Relaxed surfaces of Na2SiZnSe4 (P4/nbm)

Miller indices refer to the conventional cell with roughly a = 7.6 Å, c = 6.3 Å. A slab's termination, or an adsorbate's site, needn't be the most stable one. Unless it was free, the lattice is the bulk crystal's, which may come from another functional.

A (110) slab (8 Na, 16 Se, 4 Si and 4 Zn atoms), relaxed in r2SCAN+rVV10 with the first 8 atoms held:
32
Lattice="6.3291 0 0 0 10.6034 0 0 0 25.4234" pbc="T T F"
Se 4.857 2.651 11.841
Se 1.472 7.953 11.841
Na 0 0 12.712
Na 3.165 0 12.712
Na 0 5.302 12.712
Na 3.165 5.302 12.712
Se 1.472 2.651 13.583
Se 4.857 7.953 13.583
Na 3.165 0 8.027
Na 3.165 5.302 8.027
Se 4.83 2.651 8.225
Se 1.499 7.953 8.225
Si 6.279 2.651 10.017
Si 0.05 7.953 10.017
Se 1.433 0.891 10.094
Zn 3.145 2.651 10.106
Se 1.433 4.411 10.094
Se 4.896 6.193 10.094
Zn 3.184 7.953 10.106
Se 4.896 9.712 10.094
Se 4.749 0.887 15.28
Si 6.222 2.651 15.27
Se 4.749 4.415 15.28
Se 1.58 6.188 15.28
Si 0.107 7.953 15.27
Se 1.58 9.717 15.28
Zn 3.033 2.651 15.473
Zn 3.296 7.953 15.473
Se 1.199 2.651 17.182
Se 5.13 7.953 17.182
Na 0 0 17.471
Na 0 5.302 17.471

A (311) slab (20 Na, 40 Se, 10 Si and 10 Zn atoms), relaxed in r2SCAN+rVV10 with the first 28 atoms held:
80
Lattice="9.8119 0 0 -2.4357 16.3319 0 0 0 26.2248" pbc="T T F"
Se 1.634 2.287 11.105
Se 4.499 5.001 11.121
Se 2.34 11.896 11.851
Se 5.205 14.61 11.867
Zn 3.688 1.282 12.002
Na 8.594 1.282 12.002
Zn 2.47 9.448 12.002
Na 7.376 9.448 12.002
Se -1.482 12.452 12.138
Se 1.382 15.165 12.154
Se 1.659 5.728 12.883
Se 4.524 8.442 12.899
Si 1.647 3.43 13.112
Na 6.553 3.43 13.112
Si 0.429 11.596 13.112
Na 5.335 11.596 13.112
Se 7.364 6.584 13.325
Se 0.417 9.298 13.342
Se 3.558 2.574 14.087
Se -1.742 16.192 14.071
Zn -0.394 5.578 14.223
Na 4.512 5.578 14.223
Zn -1.612 13.744 14.223
Na 3.294 13.744 14.223
Se 6.683 0.416 14.358
Se -0.264 3.13 14.374
Se 7.389 10.025 15.104
Se 0.441 12.739 15.12
Se 0.628 3.89 7.444
Se 6.612 3.85 7.607
Na 5.986 0.789 7.705
Zn 1.162 1.576 7.871
Se 3.041 0.32 8.172
Si 8.573 3.251 8.609
Se 7.66 13.66 8.586
Se 8.762 0.962 8.761
Se 3.373 14.42 8.842
Na 3.997 2.909 8.979
Na 2.739 10.845 9.083
Se -0.419 10.303 9.315
Na 0.671 13.799 9.357
Zn 6.496 5.254 9.634
Se 6.368 7.686 9.6
Si 7.791 11.722 9.701
Zn 5.452 13.513 9.721
Na 1.652 5.097 9.949
Se 2.561 8.055 9.9
Se 5.658 11.065 10.101
Na -1.353 15.82 10.458
Se 8.552 4.328 10.655
Se 5.834 1.447 10.793
Si 4.53 7.31 10.874
Na -0.474 7.351 10.936
Si 3.316 15.473 10.919
Na 2.55 7.675 15.289
Si 6.136 15.885 15.306
Si 7.358 7.716 15.351
Se 6.053 13.579 15.432
Se 3.335 10.698 15.57
Na 0.993 15.538 15.767
Se 6.23 3.961 16.124
Se -0.485 6.971 16.325
Na 0.424 9.929 16.276
Zn 6.436 1.513 16.503
Si 4.096 3.304 16.524
Se 5.52 7.34 16.625
Zn 5.392 9.772 16.591
Na 1.405 1.227 16.868
Se 2.494 4.723 16.91
Na 9.149 4.181 17.142
Na 7.891 12.117 17.246
Se 8.514 0.606 17.383
Se 3.126 14.064 17.464
Se 4.228 1.366 17.639
Si 3.314 11.775 17.616
Se -0.966 14.706 18.053
Zn 0.914 13.45 18.354
Na 5.902 14.237 18.519
Se 5.275 11.175 18.618
Se 1.448 11.136 18.781

A (100) slab (8 Na, 16 Se, 4 Si and 4 Zn atoms), relaxed in r2SCAN+rVV10 with the first 12 atoms held:
32
Lattice="6.3291 0 0 0 7.4977 0 0 0 28.5839" pbc="T T F"
Si 0 0 12.418
Zn 3.165 0 12.418
Na 0 3.749 12.418
Na 3.165 3.749 12.418
Se 1.472 1.259 13.676
Se 4.857 6.239 13.676
Se 4.857 2.49 14.908
Se 1.472 5.008 14.908
Na 0 0 16.166
Na 3.165 0 16.166
Si 0 3.749 16.166
Zn 3.165 3.749 16.166
Se 4.946 2.383 7.317
Se 1.383 5.114 7.317
Zn 3.165 3.749 8.385
Si 0 3.749 8.519
Na 0 0 8.772
Na 3.165 0 8.976
Se 1.514 2.496 9.767
Se 4.815 5.002 9.767
Se 4.872 1.29 11.183
Se 1.458 6.208 11.183
Se 1.458 2.459 17.401
Se 4.872 5.038 17.401
Se 4.815 1.253 18.817
Se 1.514 6.244 18.817
Na 3.165 3.749 19.608
Na 0 3.749 19.812
Si 0 0 20.064
Zn 3.165 0 20.199
Se 1.383 1.365 21.267
Se 4.946 6.132 21.267

A (101) slab (12 Na, 24 Se, 6 Si and 6 Zn atoms), relaxed in r2SCAN+rVV10:
48
Lattice="7.4977 0 0 0 9.8119 0 0 0 27.874" pbc="T T F"
Se 2.523 2.343 7.195
Na 7.278 4.004 7.212
Se 6.071 6.851 7.261
Na 3.672 8.249 7.614
Zn 6.994 8.742 8.116
Se 6.159 1.232 8.268
Se 2.062 5.933 8.394
Si 2.789 3.821 8.742
Se 1.234 9.107 9.833
Na 6.985 5.983 9.93
Se 4.688 3.953 10.004
Na 3.775 1.003 10.107
Si 7.484 1.185 10.107
Zn 3.577 6.144 10.341
Se 1.161 3.163 10.51
Se 4.941 8.122 10.775
Se 6.342 1.181 12.126
Se 2.457 6.269 12.49
Na 0.041 8.092 12.583
Zn 7.429 3.224 12.813
Na 3.72 3.25 12.761
Si 3.74 8.15 12.752
Se 2.501 0.283 13.013
Se 6.2 5.277 13.218
Se 5.046 8.189 14.656
Se 1.248 3.37 14.861
Na 0.029 0.403 15.113
Zn 3.817 0.43 15.061
Si 0.009 5.316 15.122
Na 3.708 5.374 15.291
Se 1.292 7.196 15.385
Se 4.905 2.472 15.748
Se 6.306 5.344 17.099
Se 2.588 0.491 17.364
Zn 0.171 7.321 17.533
Si 3.763 2.468 17.767
Na 7.471 2.65 17.767
Na 4.261 7.482 17.944
Se 6.559 9.512 17.87
Se 2.515 4.359 18.041
Si 0.96 9.645 19.132
Se 1.686 7.533 19.48
Se 5.088 2.422 19.606
Zn 4.252 4.723 19.758
Na 0.077 5.216 20.26
Se 5.176 6.614 20.613
Se 1.226 1.311 20.679
Na 3.968 9.462 20.662

A (211) slab (16 Na, 32 Se, 8 Si and 8 Zn atoms), relaxed in r2SCAN+rVV10 with the first 32 atoms held:
64
Lattice="9.8119 0 0 1.6468 12.2384 0 0 0 25.1904" pbc="T T F"
Zn 0.823 3.822 10.373
Na 5.729 3.822 10.373
Si 1.647 9.942 10.373
Na 6.553 9.942 10.373
Se 0.012 0.005 10.565
Se 10.505 6.258 10.668
Se 2.877 2.671 11.073
Se 6.683 6.752 11.051
Se 5.717 0.766 11.155
Se 3.558 8.923 11.176
Se 9.548 9.418 11.559
Se 8.582 3.432 11.663
Na 3.688 5.734 11.854
Si 8.594 5.734 11.854
Na 4.512 11.853 11.854
Zn 9.417 11.853 11.854
Na 0.823 1.526 13.336
Si 5.729 1.526 13.336
Na 1.647 7.645 13.336
Zn 6.553 7.645 13.336
Se 5.742 3.827 13.528
Se 6.423 10.08 13.631
Se 8.606 6.493 14.036
Se 2.6 10.575 14.014
Se 7.641 0.507 14.139
Se 1.634 4.589 14.118
Se 3.818 1.002 14.522
Se 4.499 7.254 14.626
Zn 3.688 3.437 14.817
Na 8.594 3.437 14.817
Si 4.512 9.556 14.817
Na 9.417 9.556 14.817
Na 1.855 12.064 7.5
Se 4.735 2.661 7.716
Zn 5.165 0.301 7.81
Na 1.055 5.798 7.779
Se 5.969 8.601 7.776
Se 8.814 11.49 7.818
Se 7.75 5.194 7.853
Se 0.922 2.882 8.037
Se 1.702 9.211 8.162
Si 6.126 6.484 8.484
Na 8.77 8.673 8.454
Se 4.601 11.937 8.654
Se 4.002 5.762 8.802
Na 7.866 1.876 8.907
Si 2.894 1.989 8.857
Zn 3.779 8.209 8.868
Si 1.618 5.27 16.334
Na 6.458 5.383 16.283
Zn 2.38 11.289 16.322
Se 0.51 1.498 16.388
Se 1.558 7.561 16.537
Si 8.198 0.776 16.706
Na 7.2 10.825 16.736
Se 4.457 10.286 17.028
Se 3.589 4.377 17.153
Se 6.573 2.066 17.337
Na 3.456 1.461 17.412
Zn 9.158 6.958 17.38
Se 7.156 8.008 17.373
Se 10.001 10.897 17.415
Se 9.588 4.599 17.474
Na 4.304 7.433 17.691

A (110) slab (8 Na, 16 Se, 4 Si and 4 Zn atoms), relaxed in r2SCAN+rVV10:
32
Lattice="6.3291 0 0 0 10.6034 0 0 0 25.4234" pbc="T T F"
Na 0 0 7.851
Na 3.165 5.302 7.983
Se 1.294 2.696 8.178
Se 5.035 7.908 8.178
Zn 3.063 2.614 9.975
Si 6.26 2.696 10.039
Si 0.07 7.907 10.039
Zn 3.266 7.99 9.975
Se 4.803 0.907 10.053
Se 4.772 4.431 10.148
Se 1.557 6.173 10.148
Se 1.526 9.696 10.053
Se 1.429 2.651 11.783
Se 4.9 7.952 11.783
Na 0 0 12.655
Na 3.165 0 12.697
Na 3.165 5.302 12.727
Na 0 5.302 12.768
Se 4.9 2.65 13.64
Se 1.429 7.953 13.64
Se 1.557 0.871 15.276
Se 4.772 9.733 15.276
Si 0.07 2.606 15.385
Zn 3.266 2.688 15.448
Se 1.526 4.394 15.371
Se 4.803 6.209 15.371
Zn 3.063 7.916 15.448
Si 6.26 7.998 15.385
Se 5.035 2.606 17.245
Se 1.294 7.997 17.245
Na 3.165 0 17.441
Na 0 5.302 17.573

A (111) slab (12 Na, 24 Se, 6 Si and 6 Zn atoms), relaxed in r2SCAN+rVV10 with the first 20 atoms held:
48
Lattice="9.8119 0 0 4.0825 8.9222 0 0 0 27.0126" pbc="T T F"
Na 5.729 3.679 11.474
Zn 10.635 3.679 11.474
Zn 7.771 8.14 11.474
Na 12.677 8.14 11.474
Se 5.742 0.537 11.752
Se 1.634 0.015 12.561
Se 7.641 5.941 12.561
Se 3.818 5.602 13.087
Na 3.688 2.368 13.506
Si 8.594 2.368 13.506
Si 5.729 6.829 13.506
Na 10.635 6.829 13.506
Se 10.505 3.596 13.926
Se 8.606 0.261 14.451
Se 6.683 3.256 14.451
Se 8.582 8.661 15.261
Na 1.647 1.057 15.538
Zn 6.553 1.057 15.538
Zn 3.688 5.519 15.538
Na 8.594 5.519 15.538
Na 3.09 2.366 7.741
Se 10.105 2.905 7.723
Zn 8.077 1.891 8.012
Na 9.405 5.674 8.236
Se 11.664 8.483 8.53
Se 5.837 2.665 8.558
Se 7.874 8.323 8.939
Na 0.872 0.481 9.419
Si 5.734 0.547 9.43
Se 4.724 6.221 9.569
Se 3.014 2.952 10.694
Si 3.162 5.218 10.653
Se 10.831 5.968 10.75
Se 8.673 2.375 11.241
Se 5.65 6.823 15.771
Se 3.492 3.23 16.262
Se 11.31 6.246 16.318
Si 11.162 3.979 16.36
Se 9.6 2.976 17.443
Si 8.59 8.651 17.583
Na 13.451 8.716 17.593
Se 6.45 0.875 18.074
Se 2.66 0.715 18.483
Se 8.486 6.533 18.455
Na 4.918 3.524 18.777
Zn 6.246 7.307 19
Se 4.219 6.293 19.289
Na 11.233 6.832 19.272

A (111) slab (12 Na, 24 Se, 6 Si and 6 Zn atoms), relaxed in r2SCAN+rVV10 with the first 22 atoms held:
48
Lattice="9.8119 0 0 4.0825 8.9222 0 0 0 27.5678" pbc="T T F"
Se 8.582 8.661 11.474
Na 1.647 1.057 11.752
Zn 6.553 1.057 11.752
Zn 3.688 5.519 11.752
Na 8.594 5.519 11.752
Se 5.742 6.837 12.029
Se 3.558 3.32 12.839
Se 11.446 6.315 12.839
Se 9.548 2.981 13.365
Na 6.553 4.208 13.784
Si 11.459 4.208 13.784
Si 8.594 8.669 13.784
Na 13.5 8.669 13.784
Se 6.423 0.974 14.203
Se 2.6 0.635 14.729
Se 8.606 6.562 14.729
Se 4.499 6.039 15.538
Na 4.512 2.897 15.816
Zn 9.417 2.897 15.816
Zn 6.553 7.358 15.816
Na 11.459 7.358 15.816
Se 11.471 4.216 16.094
Se 7.85 1.54 7.678
Na 6.355 4.069 7.791
Zn 10.157 1.182 8.243
Se 6.278 8.766 8.474
Se 7.953 5.944 9.003
Se 4.041 5.605 9.162
Na 10.942 7.035 9.62
Se 10.387 3.243 9.715
Si 5.984 6.798 9.69
Si 8.361 2.185 9.828
Na 3.756 2.496 9.95
Se 6.594 3.256 10.782
Se 8.655 0.159 10.891
Se 7.315 3.795 16.676
Se 9.377 0.699 16.785
Na 2.402 1.458 17.618
Si 7.609 1.769 17.74
Se 5.584 0.712 17.852
Na 9.11 5.842 17.948
Si 4.257 6.078 17.878
Se 6.199 7.271 18.406
Se 12.1 6.933 18.564
Se 3.963 4.11 19.093
Zn 5.813 2.772 19.325
Na 13.698 8.808 19.777
Se 8.12 2.414 19.89
